Relaxed structures from a DFT study of S substituting for Sc at the Σ5 (210)[001] symmetric tilt grain boundary in L12 Al3Sc

They can include metastable forms and reference structures, such as a clean host or a free molecule. Learned potentials proposed many of the starting structures, and made any amorphous part.

A bicrystal and its third vector (Al126SSc41), relaxed in r2SCAN:
168
Lattice="12.2598 0 0.0001 0 9.1379 -0.0084 0.0002 -0.0242 26.3979" pbc="T T T"
Al 2.045 1.537 0.21
Al 6.129 1.536 0.21
Al 10.212 1.537 0.21
Sc -0.001 8.477 0.865
Sc 4.088 8.48 0.86
Sc 8.17 8.48 0.86
Al 2.046 4.011 1.259
Al 6.129 4.009 1.263
Al 10.211 4.011 1.259
Al -0.001 2.276 1.918
Al 4.085 2.27 1.927
Al 8.173 2.27 1.927
Al 2.047 6.93 2.246
Al 10.211 6.93 2.246
Al 6.129 6.931 2.253
Al 2.047 0.465 2.856
Al 6.129 0.465 2.864
Al 10.211 0.465 2.856
Sc -0.001 5.034 2.96
Sc 4.091 5.03 2.966
Sc 8.167 5.03 2.966
Al -0.001 7.804 3.814
Al 4.086 7.802 3.825
Al 8.172 7.802 3.825
Al 2.044 3.206 3.874
Al 6.129 3.205 3.889
Al 10.213 3.206 3.874
Sc -0.001 1.394 4.729
Sc 4.077 1.391 4.753
Sc 8.181 1.391 4.753
Al 2.05 5.935 4.798
Al 6.129 5.931 4.814
Al 10.208 5.935 4.798
Al 2.036 8.691 5.646
Al 6.129 8.7 5.649
Al 10.221 8.691 5.646
Al -0.001 4.115 5.681
Al 4.088 4.122 5.702
Al 8.17 4.122 5.702
Al 2.034 2.29 6.598
Al 6.129 2.296 6.606
Al 10.224 2.29 6.598
Sc -0.001 6.864 6.553
Sc 4.088 6.864 6.597
Sc 8.17 6.864 6.597
Al 4.076 0.469 7.501
Al 8.182 0.469 7.501
Al 2.033 5.046 7.535
Al 10.224 5.046 7.535
Al -0.001 0.443 7.552
Al 6.129 5.032 7.564
Sc -0.001 3.206 8.404
Al 1.996 7.808 8.405
Al 6.129 7.792 8.386
Al 10.262 7.808 8.405
Sc 4.068 3.205 8.464
Sc 8.19 3.206 8.464
Al 1.987 1.352 9.319
Al 6.129 1.398 9.32
Al 10.271 1.352 9.319
Al -0.001 5.96 9.3
Al 4.096 5.935 9.366
Al 8.162 5.935 9.365
Sc 4.1 8.701 10.223
Sc 8.158 8.701 10.223
Al 2.001 4.143 10.329
Al 6.129 4.116 10.339
Al 10.257 4.143 10.329
Al 6.129 6.779 10.947
Al 2.022 6.856 10.896
Al 10.236 6.856 10.895
Al -0.001 2.336 11.204
Al 4.071 2.308 11.28
Al 8.187 2.308 11.28
Al 1.987 0.521 11.845
Al 10.271 0.521 11.845
Al 6.129 0.584 11.944
S 0 8.021 11.886
Sc 4.055 5.237 12.316
Sc 8.203 5.238 12.316
Sc -0.001 5.282 12.332
Al 1.99 2.998 12.988
Al 6.129 3.043 12.98
Al 10.268 2.998 12.987
Al 6.129 7.604 13.404
Al 2.17 7.583 13.477
Al 10.088 7.583 13.477
Sc -0.001 0.578 14.065
Sc 4.065 0.65 14.061
Sc 8.193 0.65 14.061
Al 6.129 5.126 14.448
Al 2.04 5.115 14.461
Al 10.218 5.115 14.461
Al -0.001 6.825 15.184
Al 4.114 6.848 15.153
Al 8.144 6.848 15.153
Al 2.03 2.174 15.448
Al 6.129 2.187 15.443
Al 10.229 2.174 15.448
Al 2.039 8.642 16.072
Al 10.22 8.641 16.072
Al 6.129 8.659 16.069
Sc -0.001 4.067 16.163
Sc 4.087 4.079 16.16
Sc 8.171 4.079 16.16
Al -0.001 1.296 17.028
Al 4.083 1.308 17.023
Al 8.175 1.308 17.022
Al 2.037 5.903 17.082
Al 6.129 5.906 17.085
Al 10.221 5.903 17.081
Al 2.042 3.174 18.006
Al 6.129 3.178 18.003
Al 10.216 3.174 18.006
Sc -0.001 7.711 17.973
Sc 4.088 7.719 17.956
Sc 8.17 7.719 17.956
Al 6.129 0.421 18.845
Al 2.044 0.416 18.852
Al 10.214 0.416 18.852
Al -0.001 4.978 18.905
Al 4.086 4.986 18.899
Al 8.172 4.986 18.899
Sc -0.001 2.241 19.801
Sc 4.086 2.246 19.795
Sc 8.173 2.246 19.795
Al 2.043 6.809 19.804
Al 6.129 6.816 19.803
Al 10.215 6.809 19.804
Al -0.001 8.638 20.702
Al 4.087 8.643 20.702
Al 8.171 8.643 20.702
Al 2.043 4.07 20.755
Al 6.129 4.072 20.751
Al 10.215 4.07 20.755
Al 2.044 1.313 21.59
Al 6.129 1.313 21.587
Al 10.214 1.313 21.59
Sc -0.001 5.909 21.655
Sc 4.087 5.91 21.654
Sc 8.172 5.91 21.654
Al 2.044 7.723 22.518
Al 6.129 7.725 22.517
Al 10.215 7.723 22.518
Al -0.001 3.177 22.571
Al 4.084 3.179 22.569
Al 8.175 3.179 22.569
Sc -0.001 0.406 23.428
Sc 4.086 0.41 23.434
Sc 8.172 0.41 23.434
Al 2.042 4.981 23.537
Al 6.129 4.983 23.536
Al 10.216 4.981 23.537
Al 2.042 2.308 24.144
Al 6.129 2.31 24.143
Al 10.217 2.308 24.144
Al -0.001 6.789 24.47
Al 4.086 6.789 24.471
Al 8.172 6.789 24.471
Al 2.042 8.529 25.135
Al 6.129 8.53 25.135
Al 10.216 8.529 25.135
Sc -0.001 3.854 25.53
Sc 4.088 3.859 25.528
Sc 8.17 3.859 25.528
Al 2.043 6.056 26.181
Al 6.129 6.055 26.188
Al 10.215 6.056 26.181
